Relaxed structures: Pnnm FeP2(101) on Fm-3m Na2S(111)

3 cells of FeP2(101) on 5 of Na2S(111), with [11-1] along [1-21]; the film is strained by −0.2% and −4.0% in the plane and +0.9% along its normal. The learned potential PET-MAD placed the film on the substrate, for up to three pairs of terminations. DFT then relaxed up to 6 Å on each side of the interface, with the rest of the substrate held and the rest of the film rigid, and the same atoms of each slab alone.

The interface (60 Fe, 50 Na, 120 P and 25 S atoms), relaxed in r2SCAN+rVV10:
255
Lattice="0 7.9313 0 -11.4478 -3.9656 0 0 0 56" pbc="T T F"
Na -9.153 -2.644 7.328
Na -11.443 1.322 7.328
Na -6.863 1.322 7.328
Na -2.284 1.322 7.328
Na -4.574 5.288 7.328
S -11.44 -1.32 8.181
S -6.861 -1.32 8.181
S -9.15 2.645 8.181
S -4.571 2.645 8.181
S -2.282 6.611 8.181
Na -11.437 -3.96 9.158
Na -9.147 0.006 9.158
Na -4.568 0.006 9.158
Na -6.858 3.972 9.158
Na -2.278 3.972 9.158
Na -6.875 -1.325 11.01
Na -9.164 2.64 11.01
Na -4.585 2.64 11.01
Na -0.006 2.64 11.01
Na -2.296 6.606 11.01
S -9.158 0 11.942
S -4.579 0 11.942
S 0 0 11.942
S -6.869 3.966 11.942
S -2.29 3.966 11.942
Na -9.158 -2.644 12.877
Na -6.869 1.322 12.877
Na -2.29 1.322 12.877
Na -4.579 5.287 12.877
Na 0 5.287 12.877
Na -9.158 0 14.746
Na -4.579 0 14.746
Na 0 0 14.746
Na -6.869 3.966 14.746
Na -2.29 3.966 14.746
S -9.158 -2.644 15.681
S -6.869 1.322 15.681
S -2.29 1.322 15.681
S -4.579 5.287 15.681
S 0 5.287 15.681
Na -6.869 -1.322 16.615
Na -9.158 2.644 16.615
Na -4.579 2.644 16.615
Na 0 2.644 16.615
Na -2.29 6.609 16.615
Na -9.158 -2.644 18.485
Na -6.869 1.322 18.485
Na -2.29 1.322 18.485
Na -4.579 5.287 18.485
Na 0 5.287 18.485
S -6.874 -1.361 19.446
S -11.445 -1.317 19.37
S -4.61 2.647 19.449
S -2.289 6.604 19.362
S -9.121 2.644 19.457
Na -6.868 3.951 20.138
Na -4.578 -0.018 20.327
Na -11.432 3.964 20.317
Na -2.296 3.957 20.33
Na -9.163 -0.005 20.369
Na -0.016 2.637 22.173
Na -2.27 6.591 22.151
Na -6.88 -1.363 22.312
Na -9.155 2.609 22.407
Na -4.535 2.565 22.35
S -4.57 -0.065 23.036
S -11.438 3.96 23.029
S -9.154 -0.045 23.109
S -2.296 3.932 23.077
Na -2.219 1.23 24.084
S -6.852 3.793 24.091
Na -0.055 5.302 24.052
Na -6.823 0.912 24.312
Na -4.298 5.364 24.28
Na -9.523 -2.488 24.352
P -7.093 3.887 26.275
P -6.085 -1.149 26.45
P -9.902 2.805 26.524
P -2.256 2.821 26.533
P -10.926 -0.096 26.615
P -3.312 -0.109 26.601
Fe -7.916 -2.086 26.947
Fe -4.121 1.871 26.935
Fe -7.971 1.933 26.955
Fe -0.355 1.95 26.967
Fe -0.276 5.821 26.988
Fe -4.182 5.943 27.049
P -1.177 -0.085 27.131
P -5.012 3.914 27.15
P -2.234 4.962 27.136
P -9.868 -3.021 27.21
P -8.813 -0.093 27.224
P -6.056 0.95 27.236
P -6.945 -2.144 28.847
P -4.151 -1.084 28.949
P -10.756 1.835 28.888
P -3.137 1.836 28.86
P -7.947 2.864 28.864
P -0.336 2.878 28.894
Fe -8.851 0.861 29.29
Fe -5.06 0.895 29.304
Fe -1.236 0.864 29.273
Fe -8.869 4.842 29.279
Fe -5.048 4.822 29.273
Fe -1.243 4.854 29.303
P -9.748 -1.106 29.713
P -6.945 -0.094 29.708
P -5.925 2.87 29.694
P -10.765 3.893 29.701
P -3.132 3.885 29.687
P -2.107 6.83 29.718
P -1.196 1.915 31.249
P -7.819 4.86 31.244
P -4.003 0.899 31.26
P -8.823 1.918 31.252
P -0.188 4.863 31.251
P -5.01 5.878 31.251
Fe -9.718 -0.064 31.675
Fe -5.905 -0.067 31.676
Fe -2.087 -0.064 31.675
Fe -9.721 3.898 31.676
Fe -5.903 3.902 31.675
Fe -2.089 3.898 31.676
P -10.618 -2.046 32.091
P -7.816 -1.021 32.087
P -6.803 1.92 32.091
P -4 2.945 32.087
P -2.987 5.885 32.091
P -0.184 6.91 32.087
P -4.881 -0.035 33.656
P -9.709 0.994 33.651
P -2.077 0.994 33.651
P -8.697 3.931 33.656
P -1.065 3.931 33.656
P -5.893 4.959 33.651
Fe -10.608 -0.988 34.07
Fe -6.794 -0.991 34.071
Fe -2.976 -0.988 34.07
Fe -10.61 2.974 34.071
Fe -6.792 2.978 34.07
Fe -2.978 2.974 34.071
P -8.705 -1.945 34.482
P -7.692 0.996 34.486
P -0.06 0.996 34.486
P -4.889 2.021 34.482
P -3.876 4.961 34.486
P -1.073 5.986 34.482
P -10.598 0.07 36.045
P -2.966 0.07 36.045
P -6.782 4.035 36.045
P -5.771 -0.959 36.051
P -9.586 3.007 36.051
P -1.955 3.007 36.051
Fe -7.683 -1.915 36.465
Fe -7.681 2.054 36.464
Fe -3.867 2.05 36.465
Fe -0.049 2.054 36.464
Fe -3.865 6.02 36.464
Fe -0.051 6.016 36.465
P -9.594 -2.869 36.877
P -8.581 0.072 36.881
P -0.949 0.072 36.881
P -5.778 1.097 36.877
P -4.765 4.037 36.881
P -1.962 5.062 36.877
P -6.66 -1.883 38.446
P -3.855 -0.854 38.44
P -10.476 2.083 38.446
P -2.844 2.083 38.446
P -7.671 3.111 38.44
P -0.039 3.111 38.44
Fe -8.572 -2.839 38.86
Fe -8.57 1.13 38.859
Fe -4.756 1.126 38.86
Fe -0.938 1.13 38.859
Fe -4.754 5.096 38.859
Fe -0.94 5.092 38.86
P -9.47 -0.852 39.275
P -6.668 0.173 39.271
P -5.654 3.113 39.275
P -10.483 4.138 39.271
P -2.852 4.138 39.271
P -1.838 7.079 39.275
P -11.365 1.159 40.841
P -3.733 1.159 40.841
P -8.56 2.187 40.835
P -0.928 2.187 40.835
P -7.549 5.125 40.841
P -4.745 6.153 40.835
Fe -9.459 0.206 41.254
Fe -5.645 0.202 41.255
Fe -1.827 0.206 41.254
Fe -9.461 4.168 41.255
Fe -5.643 4.172 41.254
Fe -1.829 4.168 41.255
P -10.359 -1.776 41.67
P -7.557 -0.751 41.666
P -6.543 2.189 41.67
P -11.373 3.214 41.666
P -3.741 3.214 41.666
P -2.727 6.155 41.67
P -4.622 0.235 43.236
P -9.45 1.263 43.23
P -1.818 1.263 43.23
P -8.438 4.201 43.236
P -0.806 4.201 43.236
P -5.634 5.229 43.23
Fe -10.348 -0.718 43.649
Fe -6.534 -0.722 43.65
Fe -2.716 -0.718 43.649
Fe -10.35 3.244 43.65
Fe -6.532 3.248 43.649
Fe -2.718 3.244 43.65
P -11.248 -2.7 44.065
P -8.446 -1.675 44.061
P -7.432 1.265 44.065
P -4.63 2.29 44.061
P -3.616 5.231 44.065
P -0.814 6.256 44.061
P -5.507 -0.732 45.626
P -10.359 0.311 45.621
P -2.727 0.311 45.621
P -9.323 3.234 45.626
P -1.691 3.234 45.626
P -6.543 4.277 45.621
Fe -11.228 -1.662 46.012
Fe -7.407 -1.673 46.007
Fe -11.223 2.293 46.007
Fe -7.412 2.303 46.012
Fe -3.591 2.293 46.007
Fe -3.596 6.269 46.012
P -9.321 -2.641 46.44
P -8.32 0.31 46.433
P -0.689 0.31 46.433
P -5.505 1.325 46.44
P -4.505 4.276 46.433
P -1.689 5.29 46.44
P -6.422 -1.73 48.201
P -11.293 -0.68 48.181
P -3.662 -0.68 48.181
P -10.238 2.236 48.201
P -2.606 2.236 48.201
P -7.477 3.286 48.181
Fe -8.366 -2.629 48.342
Fe -8.307 1.264 48.337
Fe -4.55 1.336 48.342
Fe -0.675 1.264 48.337
Fe -4.491 5.229 48.337
Fe -0.734 5.302 48.342
P -9.161 -0.67 48.699
P -6.407 0.405 48.728
P -5.345 3.295 48.699
P -10.223 4.371 48.728
P -2.591 4.371 48.728
P -1.529 7.261 48.699

The strained slab of Pnnm FeP2(101) alone (60 Fe and 120 P atoms), relaxed in r2SCAN+rVV10:
180
Lattice="0 7.9313 0 -11.4478 -3.9656 0 0 0 35.84" pbc="T T F"
P -6.102 -1.253 6.806
P -9.918 2.713 6.806
P -2.286 2.713 6.806
P -10.969 -0.161 6.853
P -3.337 -0.161 6.853
P -7.153 3.805 6.853
Fe -7.962 -2.179 7.212
Fe -4.146 1.787 7.213
Fe -8.003 1.871 7.234
Fe -0.371 1.871 7.234
Fe -4.187 5.836 7.234
Fe -0.33 5.752 7.213
P -8.85 -0.149 7.439
P -1.218 -0.149 7.439
P -5.034 3.817 7.439
P -9.902 -3.1 7.475
P -6.087 0.866 7.475
P -2.271 4.832 7.476
P -6.969 -2.179 9.13
P -10.785 1.787 9.13
P -3.153 1.787 9.13
P -4.164 -1.14 9.151
P -7.98 2.826 9.151
P -0.348 2.826 9.151
Fe -8.88 0.818 9.544
Fe -1.248 0.818 9.544
Fe -5.064 4.784 9.544
Fe -5.077 0.837 9.556
Fe -8.893 4.803 9.556
Fe -1.261 4.803 9.556
P -9.765 -1.149 9.968
P -6.971 -0.127 9.963
P -5.949 2.816 9.968
P -10.787 3.839 9.964
P -3.155 3.839 9.964
P -2.134 6.782 9.968
P -4.027 0.845 11.517
P -8.851 1.867 11.515
P -1.219 1.867 11.515
P -7.843 4.811 11.517
P -0.211 4.811 11.517
P -5.035 5.832 11.515
Fe -9.743 -0.114 11.938
Fe -5.929 -0.118 11.938
Fe -2.111 -0.114 11.938
Fe -9.745 3.848 11.938
Fe -2.113 3.848 11.938
Fe -5.927 3.852 11.938
P -7.841 -1.071 12.35
P -4.025 2.895 12.35
P -0.209 6.86 12.35
P -10.643 -2.096 12.354
P -6.827 1.87 12.354
P -3.011 5.835 12.354
P -4.906 -0.085 13.919
P -9.734 0.944 13.913
P -2.102 0.944 13.913
P -8.722 3.881 13.919
P -1.09 3.881 13.919
P -5.918 4.909 13.913
Fe -10.632 -1.038 14.332
Fe -6.819 -1.042 14.333
Fe -3.001 -1.038 14.332
Fe -10.634 2.924 14.333
Fe -6.816 2.928 14.332
Fe -3.002 2.924 14.333
P -8.73 -1.995 14.745
P -7.716 0.946 14.749
P -0.085 0.946 14.749
P -4.914 1.971 14.745
P -3.901 4.911 14.749
P -1.098 5.936 14.745
P -5.795 -1.009 16.314
P -10.623 0.02 16.308
P -2.991 0.02 16.308
P -9.611 2.957 16.314
P -1.979 2.957 16.314
P -6.807 3.985 16.308
Fe -7.708 -1.966 16.728
Fe -7.705 2.004 16.727
Fe -3.892 2 16.728
Fe -0.074 2.004 16.727
Fe -3.89 5.97 16.727
Fe -0.076 5.966 16.728
P -9.619 -2.919 17.139
P -8.605 0.022 17.143
P -0.974 0.022 17.143
P -5.803 1.047 17.139
P -4.79 3.987 17.143
P -1.987 5.012 17.139
P -6.684 -1.933 18.709
P -3.88 -0.904 18.703
P -10.5 2.033 18.709
P -2.868 2.033 18.709
P -7.696 3.061 18.703
P -0.064 3.061 18.703
Fe -8.597 -2.889 19.123
Fe -8.595 1.08 19.122
Fe -4.781 1.076 19.123
Fe -0.963 1.08 19.122
Fe -4.779 5.046 19.122
Fe -0.965 5.042 19.123
P -9.495 -0.902 19.538
P -6.692 0.123 19.534
P -5.679 3.063 19.538
P -10.508 4.088 19.534
P -2.876 4.088 19.534
P -1.863 7.029 19.538
P -11.389 1.109 21.103
P -3.757 1.109 21.103
P -8.585 2.137 21.098
P -0.953 2.137 21.098
P -7.573 5.075 21.103
P -4.769 6.103 21.098
Fe -9.484 0.156 21.517
Fe -5.67 0.152 21.517
Fe -1.852 0.156 21.517
Fe -9.486 4.118 21.517
Fe -5.668 4.122 21.517
Fe -1.854 4.118 21.517
P -10.384 -1.826 21.933
P -7.581 -0.801 21.929
P -6.568 2.139 21.933
P -11.397 3.164 21.929
P -3.765 3.164 21.929
P -2.752 6.105 21.933
P -4.647 0.185 23.498
P -9.474 1.213 23.492
P -1.842 1.213 23.492
P -8.463 4.151 23.498
P -0.831 4.151 23.498
P -5.658 5.179 23.492
Fe -10.373 -0.768 23.911
Fe -6.559 -0.772 23.912
Fe -2.741 -0.768 23.911
Fe -10.375 3.194 23.912
Fe -6.557 3.198 23.911
Fe -2.743 3.194 23.912
P -11.273 -2.75 24.328
P -8.47 -1.725 24.324
P -7.457 1.215 24.328
P -4.654 2.24 24.324
P -3.641 5.181 24.328
P -0.839 6.206 24.324
P -5.532 -0.782 25.889
P -10.383 0.261 25.883
P -2.752 0.261 25.883
P -9.348 3.183 25.889
P -1.716 3.183 25.889
P -6.567 4.227 25.883
Fe -11.252 -1.713 26.275
Fe -7.432 -1.723 26.27
Fe -11.248 2.242 26.27
Fe -3.616 2.242 26.27
Fe -7.436 2.253 26.275
Fe -3.62 6.219 26.275
P -9.345 -2.691 26.703
P -8.345 0.26 26.696
P -0.713 0.26 26.696
P -5.53 1.275 26.703
P -4.529 4.226 26.696
P -1.714 5.24 26.703
P -11.318 -0.73 28.444
P -3.686 -0.73 28.444
P -7.502 3.236 28.444
P -6.447 -1.78 28.464
P -10.263 2.186 28.464
P -2.631 2.186 28.464
Fe -8.39 -2.679 28.605
Fe -8.332 1.213 28.6
Fe -0.7 1.213 28.6
Fe -4.575 1.286 28.605
Fe -4.516 5.179 28.6
Fe -0.759 5.252 28.605
P -9.186 -0.72 28.962
P -6.432 0.355 28.991
P -5.37 3.245 28.962
P -10.248 4.321 28.991
P -2.616 4.321 28.991
P -1.554 7.211 28.962
